Relaxed structures: Fm-3m TiN(100) on P-3m1 Mg3Sb2(0001)

12 cells of TiN(100) on 6 of Mg3Sb2(0001), with [011] along [11-20]; the film is strained by +3.7% and −3.1% in the plane and +0.2% along its normal. The learned potential PET-MAD placed the film on the substrate, for up to three pairs of terminations. DFT then relaxed up to 6 Å on each side of the interface, with the rest of the substrate held and the rest of the film rigid, and the same atoms of each slab alone.

The interface (72 Mg, 72 N, 48 Sb and 72 Ti atoms), relaxed in r2SCAN+rVV10:
264
Lattice="-9.1181 0 0 2.2795 -11.8448 0 0 0 53.76" pbc="T T F"
Mg -4.561 -10.523 7.078
Mg -0.002 -10.523 7.078
Mg -6.841 -6.574 7.078
Mg -2.282 -6.574 7.078
Mg -4.561 -2.626 7.078
Mg -0.002 -2.626 7.078
Sb -6.84 -9.207 7.79
Sb -2.281 -9.207 7.79
Sb -4.561 -5.258 7.79
Sb -0.002 -5.258 7.79
Sb -6.84 -1.31 7.79
Sb -2.281 -1.31 7.79
Mg -6.831 -11.841 9.526
Mg -2.272 -11.841 9.526
Mg -4.551 -7.893 9.526
Mg 0.008 -7.893 9.526
Mg -6.831 -3.945 9.526
Mg -2.272 -3.945 9.526
Sb -4.558 -10.53 11.115
Sb 0.001 -10.53 11.115
Sb -6.838 -6.582 11.115
Sb -2.279 -6.582 11.115
Sb -4.558 -2.633 11.115
Sb 0.001 -2.633 11.115
Mg -6.839 -9.213 12.12
Mg -2.279 -9.213 12.12
Mg -4.559 -5.264 12.12
Mg 0 -5.264 12.12
Mg -6.839 -1.316 12.12
Mg -2.28 -1.316 12.12
Mg -4.559 -10.529 14.038
Mg 0 -10.529 14.038
Mg -6.839 -6.58 14.038
Mg -2.279 -6.58 14.038
Mg -4.559 -2.632 14.038
Mg 0 -2.632 14.038
Sb -6.839 -9.213 15.043
Sb -2.279 -9.213 15.043
Sb -4.559 -5.264 15.043
Sb 0 -5.264 15.043
Sb -6.839 -1.316 15.043
Sb -2.28 -1.316 15.043
Mg -4.559 -7.897 16.681
Mg 0 -7.897 16.681
Mg -6.839 -3.948 16.681
Mg -2.28 -3.948 16.681
Mg -4.559 0 16.681
Mg 0 0 16.681
Sb -4.559 -10.529 18.318
Sb 0 -10.529 18.318
Sb -6.839 -6.58 18.318
Sb -2.279 -6.58 18.318
Sb -4.559 -2.632 18.318
Sb 0 -2.632 18.318
Mg -6.839 -9.213 19.323
Mg -2.279 -9.213 19.323
Mg -4.559 -5.264 19.323
Mg 0 -5.264 19.323
Mg -6.839 -1.316 19.323
Mg -2.28 -1.316 19.323
Mg -4.559 -10.529 21.241
Mg 0 -10.529 21.241
Mg -6.839 -6.58 21.241
Mg -2.279 -6.58 21.241
Mg -4.559 -2.632 21.241
Mg 0 -2.632 21.241
Sb -6.839 -9.213 22.246
Sb -2.279 -9.213 22.246
Sb -4.559 -5.264 22.246
Sb 0 -5.264 22.246
Sb -6.839 -1.316 22.246
Sb -2.28 -1.316 22.246
Mg -4.559 -7.897 23.884
Mg 0 -7.897 23.884
Mg -6.839 -3.948 23.884
Mg -2.28 -3.948 23.884
Mg -4.559 0 23.884
Mg 0 0 23.884
Sb -4.559 -10.529 25.521
Sb 0 -10.529 25.521
Sb -6.839 -6.58 25.521
Sb -2.279 -6.58 25.521
Sb -4.559 -2.632 25.521
Sb 0 -2.632 25.521
Mg -6.839 -9.213 26.527
Mg -2.279 -9.213 26.527
Mg -4.559 -5.264 26.527
Mg 0 -5.264 26.527
Mg -6.839 -1.316 26.527
Mg -2.28 -1.316 26.527
Mg -4.559 -10.529 28.444
Mg 0 -10.529 28.444
Mg -6.839 -6.58 28.444
Mg -2.279 -6.58 28.444
Mg -4.559 -2.632 28.444
Mg 0 -2.632 28.444
Sb -2.277 -9.188 29.427
Sb -4.545 -5.271 29.413
Sb -0.002 -5.264 29.416
Sb -2.342 -1.299 29.406
Sb -6.857 -9.259 29.497
Sb -6.824 -1.312 29.486
Mg -0.135 -0.208 30.785
Mg -6.774 -4.129 31.049
Mg -2.196 -3.789 31.113
Mg -0.187 -7.737 31.189
Mg -1.978 -11.44 31.318
Mg -4.136 -7.65 31.307
Mg -6.737 -9.315 32.482
Sb -6.699 -6.593 32.734
Sb -4.348 -2.578 32.728
Sb 0.149 -2.567 32.666
Mg -6.664 -1.098 32.659
Sb -2.1 -6.093 32.885
Sb -4.206 -10.205 33.038
Sb -0.062 -10.404 33.14
Mg -4.715 -5.067 33.812
Mg 0.479 -5.062 33.821
Mg -2.05 -1.476 33.83
Mg -2.149 -8.58 33.898
N -5.058 -4.954 35.929
N 0.942 -4.949 35.919
N -1.88 -1.94 35.949
N -2.236 -7.98 35.983
N -5.503 -10.899 36.127
N -2.447 -10.896 36.133
N -5.297 -7.942 36.061
N 0.79 -7.938 36.062
Ti -6.758 -6.529 36.08
N -2.055 -4.934 36.093
N -7.921 -1.977 36.098
N -4.92 -1.965 36.126
N 0.643 -10.894 36.188
Ti -3.963 -9.494 36.152
Ti -6.907 -9.412 36.227
Ti -0.703 -9.424 36.205
Ti -0.687 -6.462 36.182
Ti -3.603 -6.446 36.169
Ti -6.468 -3.399 36.182
Ti -3.474 -3.441 36.174
Ti -0.443 -3.414 36.163
Ti -6.34 -0.515 36.243
Ti -3.378 -0.502 36.254
Ti -0.181 -0.456 36.252
N -6.713 -6.438 38.137
Ti -8.136 -4.96 38.143
Ti -2.434 -10.852 38.242
N -6.901 -9.393 38.209
N -3.87 -9.396 38.192
N -0.809 -9.393 38.215
Ti -2.264 -7.958 38.173
Ti -5.277 -7.902 38.192
Ti 0.805 -7.896 38.211
N -3.662 -6.439 38.166
N -0.639 -6.442 38.176
Ti -5.105 -4.976 38.15
Ti -2.048 -4.944 38.192
N -6.514 -3.482 38.165
N -3.482 -3.48 38.179
N -0.443 -3.478 38.17
Ti -7.954 -2.02 38.231
Ti -4.903 -1.997 38.24
Ti -1.865 -1.992 38.197
N -6.334 -0.519 38.221
N -3.302 -0.517 38.221
N -0.239 -0.51 38.222
Ti -5.458 -10.858 38.259
Ti 0.588 -10.895 38.259
N -2.438 -10.878 40.345
Ti -6.897 -9.39 40.3
Ti -3.863 -9.397 40.289
Ti -0.822 -9.393 40.294
N -5.286 -7.912 40.322
N -2.25 -7.917 40.319
N 0.793 -7.913 40.33
Ti -6.713 -6.437 40.259
Ti -3.669 -6.434 40.265
Ti -0.632 -6.433 40.269
N -8.13 -4.955 40.303
N -5.099 -4.963 40.305
N -2.054 -4.957 40.323
Ti -6.514 -3.484 40.268
Ti -3.48 -3.482 40.275
Ti -0.442 -3.479 40.267
N -7.945 -2.002 40.337
N -4.904 -1.999 40.343
N -1.863 -1.996 40.327
Ti -6.332 -0.519 40.306
Ti -3.291 -0.517 40.297
Ti -0.25 -0.517 40.3
N -5.475 -10.877 40.351
N 0.605 -10.877 40.354
Ti -5.476 -10.88 42.434
Ti -2.437 -10.88 42.434
Ti 0.602 -10.88 42.434
N -6.898 -9.398 42.404
N -3.858 -9.398 42.404
N -0.819 -9.398 42.404
Ti -5.286 -7.919 42.434
Ti -2.247 -7.919 42.434
Ti 0.792 -7.919 42.434
N -6.708 -6.437 42.404
N -3.668 -6.437 42.404
N -0.629 -6.437 42.404
Ti -8.136 -4.957 42.434
Ti -5.096 -4.957 42.434
Ti -2.057 -4.957 42.434
N -6.518 -3.476 42.404
N -3.478 -3.476 42.404
N -0.439 -3.476 42.404
Ti -7.946 -1.996 42.434
Ti -4.907 -1.996 42.434
Ti -1.867 -1.996 42.434
N -6.328 -0.515 42.404
N -3.288 -0.515 42.404
N -0.249 -0.515 42.404
N -5.471 -10.878 44.535
N -2.432 -10.878 44.535
N 0.607 -10.878 44.535
Ti -6.899 -9.398 44.513
Ti -3.86 -9.398 44.513
Ti -0.82 -9.398 44.513
N -5.282 -7.917 44.535
N -2.242 -7.917 44.535
N 0.797 -7.917 44.535
Ti -6.709 -6.437 44.513
Ti -3.669 -6.437 44.513
Ti -0.63 -6.437 44.513
N -8.131 -4.956 44.535
N -5.092 -4.956 44.535
N -2.052 -4.956 44.535
Ti -6.519 -3.475 44.513
Ti -3.48 -3.475 44.513
Ti -0.44 -3.475 44.513
N -7.941 -1.995 44.535
N -4.902 -1.995 44.535
N -1.862 -1.995 44.535
Ti -6.329 -0.514 44.513
Ti -3.29 -0.514 44.513
Ti -0.25 -0.514 44.513
Ti -5.472 -10.879 46.513
Ti -2.433 -10.879 46.513
Ti 0.606 -10.879 46.513
Ti -5.282 -7.918 46.513
Ti -2.243 -7.918 46.513
Ti 0.796 -7.918 46.513
Ti -8.132 -4.957 46.513
Ti -5.093 -4.957 46.513
Ti -2.053 -4.957 46.513
Ti -7.942 -1.996 46.513
Ti -4.903 -1.996 46.513
Ti -1.863 -1.996 46.513
N -6.893 -9.395 46.698
N -3.854 -9.395 46.698
N -0.814 -9.395 46.698
N -6.703 -6.434 46.698
N -3.664 -6.434 46.698
N -0.624 -6.434 46.698
N -6.513 -3.473 46.698
N -3.474 -3.473 46.698
N -0.434 -3.473 46.698
N -6.323 -0.512 46.698
N -3.284 -0.512 46.698
N -0.244 -0.512 46.698

The strained slab of Fm-3m TiN(100) alone (72 N and 72 Ti atoms), relaxed in r2SCAN+rVV10:
144
Lattice="-9.1181 0 0 2.2795 -11.8448 0 0 0 24" pbc="T T F"
N -5.48 -10.882 6.678
N -2.441 -10.882 6.678
N 0.598 -10.882 6.678
N -5.29 -7.921 6.678
N -2.251 -7.921 6.678
N 0.788 -7.921 6.678
N -8.14 -4.96 6.678
N -5.101 -4.96 6.678
N -2.061 -4.96 6.678
N -7.95 -1.999 6.678
N -4.91 -1.998 6.678
N -1.871 -1.999 6.678
Ti -6.905 -9.402 6.854
Ti -3.866 -9.402 6.854
Ti -0.826 -9.402 6.854
Ti -6.716 -6.441 6.854
Ti -3.676 -6.441 6.854
Ti -0.637 -6.44 6.854
Ti -6.525 -3.479 6.854
Ti -3.486 -3.479 6.854
Ti -0.447 -3.479 6.854
Ti -6.336 -0.518 6.854
Ti -3.297 -0.518 6.854
Ti -0.257 -0.518 6.854
N -6.905 -9.401 8.826
N -3.866 -9.402 8.826
N -0.826 -9.401 8.826
N -6.715 -6.44 8.826
N -3.676 -6.44 8.826
N -0.637 -6.44 8.826
N -6.526 -3.479 8.826
N -3.486 -3.479 8.826
N -0.446 -3.479 8.826
N -6.335 -0.517 8.826
N -3.296 -0.518 8.826
N -0.257 -0.518 8.826
Ti -5.481 -10.882 8.863
Ti -2.44 -10.881 8.863
Ti 0.599 -10.882 8.863
Ti -5.29 -7.921 8.863
Ti -2.251 -7.921 8.863
Ti 0.788 -7.921 8.863
Ti -8.14 -4.96 8.863
Ti -5.1 -4.959 8.863
Ti -2.061 -4.96 8.863
Ti -7.95 -1.998 8.863
Ti -4.911 -1.999 8.863
Ti -1.871 -1.998 8.863
Ti -6.904 -9.401 10.917
Ti -3.866 -9.402 10.917
Ti -0.826 -9.402 10.918
Ti -6.715 -6.44 10.917
Ti -3.676 -6.44 10.917
Ti -0.636 -6.439 10.917
Ti -6.524 -3.478 10.917
Ti -3.486 -3.479 10.917
Ti -0.446 -3.479 10.917
Ti -6.335 -0.518 10.917
Ti -3.296 -0.517 10.917
Ti -0.256 -0.517 10.917
N -5.48 -10.882 10.974
N -2.441 -10.882 10.974
N 0.599 -10.881 10.974
N -5.29 -7.92 10.974
N -2.25 -7.92 10.974
N 0.788 -7.921 10.974
N -8.139 -4.959 10.974
N -5.101 -4.96 10.974
N -2.061 -4.96 10.974
N -7.95 -1.998 10.974
N -4.91 -1.998 10.974
N -1.871 -1.998 10.974
N -6.903 -9.4 13.044
N -3.864 -9.4 13.044
N -0.824 -9.4 13.044
N -6.713 -6.439 13.044
N -3.674 -6.439 13.044
N -0.634 -6.439 13.044
N -6.523 -3.478 13.044
N -3.484 -3.478 13.044
N -0.444 -3.478 13.044
N -6.333 -0.517 13.044
N -3.294 -0.517 13.044
N -0.255 -0.517 13.044
Ti -5.482 -10.882 13.073
Ti -2.443 -10.882 13.073
Ti 0.597 -10.882 13.073
Ti -5.292 -7.921 13.073
Ti -2.253 -7.921 13.073
Ti 0.787 -7.921 13.073
Ti -8.141 -4.96 13.073
Ti -5.102 -4.96 13.073
Ti -2.063 -4.96 13.073
Ti -7.951 -1.998 13.073
Ti -4.912 -1.998 13.073
Ti -1.873 -1.998 13.073
N -5.477 -10.88 15.174
N -2.438 -10.88 15.174
N 0.602 -10.88 15.174
Ti -6.904 -9.4 15.152
Ti -3.865 -9.4 15.152
Ti -0.826 -9.4 15.152
N -5.287 -7.919 15.174
N -2.248 -7.919 15.174
N 0.792 -7.919 15.174
Ti -6.714 -6.439 15.152
Ti -3.675 -6.439 15.152
Ti -0.636 -6.439 15.152
N -8.136 -4.958 15.174
N -5.097 -4.958 15.174
N -2.058 -4.958 15.174
Ti -6.524 -3.478 15.152
Ti -3.485 -3.478 15.152
Ti -0.446 -3.478 15.152
N -7.947 -1.997 15.174
N -4.907 -1.997 15.174
N -1.868 -1.997 15.174
Ti -6.334 -0.516 15.152
Ti -3.295 -0.516 15.152
Ti -0.256 -0.516 15.152
Ti -5.478 -10.881 17.152
Ti -2.439 -10.881 17.152
Ti 0.601 -10.881 17.152
Ti -5.288 -7.92 17.152
Ti -2.249 -7.92 17.152
Ti 0.791 -7.92 17.152
Ti -8.137 -4.959 17.152
Ti -5.098 -4.959 17.152
Ti -2.059 -4.959 17.152
Ti -7.947 -1.998 17.152
Ti -4.908 -1.998 17.152
Ti -1.869 -1.998 17.152
N -6.899 -9.397 17.337
N -3.859 -9.397 17.337
N -0.82 -9.397 17.337
N -6.709 -6.436 17.337
N -3.669 -6.436 17.337
N -0.63 -6.436 17.337
N -6.519 -3.475 17.337
N -3.479 -3.475 17.337
N -0.44 -3.475 17.337
N -6.329 -0.514 17.337
N -3.289 -0.514 17.337
N -0.25 -0.514 17.337
